Relaxed surfaces of Pt (Fm-3m)

Miller indices refer to the conventional cell with roughly a = 3.9 Å. A slab's termination, or an adsorbate's site, needn't be the most stable one. Unless it was free, the lattice is the bulk crystal's, which may come from another functional.

A (111) slab with H added as an adsorbate (HPt28), relaxed in r2SCAN with the first 14 atoms held:
29
Lattice="-1.393 7.2383 0 -6.9651 2.4128 0 0 0 21.0444" pbc="T T F"
Pt 0 0 5.853
Pt -4.179 2.413 5.853
Pt -1.393 2.413 5.853
Pt -5.572 4.826 5.853
Pt -2.786 4.826 5.853
Pt -6.965 7.238 5.853
Pt -4.179 7.238 5.853
Pt -2.786 1.609 8.145
Pt -6.965 4.021 8.145
Pt -4.179 4.021 8.145
Pt -1.393 4.021 8.145
Pt -5.572 6.434 8.145
Pt -2.786 6.434 8.145
Pt -6.965 8.847 8.145
Pt -1.376 0.795 10.415
Pt -5.588 3.207 10.415
Pt -2.786 3.217 10.385
Pt -6.97 5.641 10.389
Pt -4.186 5.621 10.389
Pt -1.394 5.649 10.415
Pt -5.561 8.041 10.389
Pt -4.179 2.416 12.669
Pt -1.396 2.411 12.669
Pt -5.564 4.826 12.669
Pt -2.783 4.824 12.669
Pt -6.969 7.231 12.669
Pt -4.184 7.245 12.669
Pt 0 0 12.826
H 0 0 14.364

A (111) slab with H added as an adsorbate (HPt28), relaxed in r2SCAN with the first 14 atoms held:
29
Lattice="-1.393 7.2383 0 -6.9651 2.4128 0 0 0 21.0444" pbc="T T F"
Pt 0 0 5.853
Pt -4.179 2.413 5.853
Pt -1.393 2.413 5.853
Pt -5.572 4.826 5.853
Pt -2.786 4.826 5.853
Pt -6.965 7.238 5.853
Pt -4.179 7.238 5.853
Pt -2.786 1.609 8.145
Pt -6.965 4.021 8.145
Pt -4.179 4.021 8.145
Pt -1.393 4.021 8.145
Pt -5.572 6.434 8.145
Pt -2.786 6.434 8.145
Pt -6.965 8.847 8.145
Pt -1.393 0.806 10.406
Pt -5.558 3.214 10.392
Pt -2.788 3.216 10.406
Pt -6.975 5.619 10.392
Pt -4.183 5.644 10.392
Pt -1.393 5.63 10.382
Pt -5.57 8.041 10.406
Pt -4.213 2.433 12.726
Pt -1.358 2.432 12.726
Pt -5.572 4.826 12.672
Pt -2.786 4.847 12.67
Pt -6.984 7.228 12.67
Pt -4.18 7.199 12.726
Pt -8.339 9.64 12.67
H -2.786 1.609 13.562

A (111) slab with H added as an adsorbate (HPt28), relaxed in r2SCAN with the first 14 atoms held:
29
Lattice="-1.393 7.2383 0 -6.9651 2.4128 0 0 0 21.0444" pbc="T T F"
Pt 0 0 5.853
Pt -4.179 2.413 5.853
Pt -1.393 2.413 5.853
Pt -5.572 4.826 5.853
Pt -2.786 4.826 5.853
Pt -6.965 7.238 5.853
Pt -4.179 7.238 5.853
Pt -2.786 1.609 8.145
Pt -6.965 4.021 8.145
Pt -4.179 4.021 8.145
Pt -1.393 4.021 8.145
Pt -5.572 6.434 8.145
Pt -2.786 6.434 8.145
Pt -6.965 8.847 8.145
Pt -1.393 0.804 10.415
Pt -5.577 3.216 10.392
Pt -2.783 3.214 10.392
Pt -6.975 5.627 10.394
Pt -4.178 5.634 10.392
Pt -1.39 5.64 10.394
Pt -5.565 8.035 10.394
Pt -4.199 2.422 12.664
Pt -1.39 2.443 12.74
Pt -5.554 4.838 12.664
Pt -2.785 4.804 12.664
Pt -6.965 7.238 12.672
Pt -4.206 7.225 12.74
Pt -8.333 9.634 12.74
H -1.393 0.804 13.584
